Relaxed structures from a DFT study of Si3N4 (P63/m); β-Si3N4-type structure, in biaxial tension in (11-20)

They can include metastable forms, forms that only their symmetry keeps from distorting, and reference structures, such as a clean host or a free molecule. Many lattices were held, and may come from another functional.

The crystal (Si3N4), relaxed in RPBE with its biaxial tensile strain held at 20.5% and its other strains free:
{"group": "P2_1/m", "cell": {"a": 6.544, "b": 3.541, "c": 8.506, "beta": 109.47}, "sites": [["N", "2e", 0.0675, 0.25, 0.8718], ["N", "2e", 0.2531, 0.25, 0.4562], ["N", "2e", 0.2902, 0.75, 0.7639], ["N", "2e", 0.3532, 0.75, 0.179], ["Si", "2e", 0.1937, 0.75, 0.3106], ["Si", "2e", 0.1956, 0.75, 0.9379], ["Si", "2e", 0.3536, 0.25, 0.6963]]}
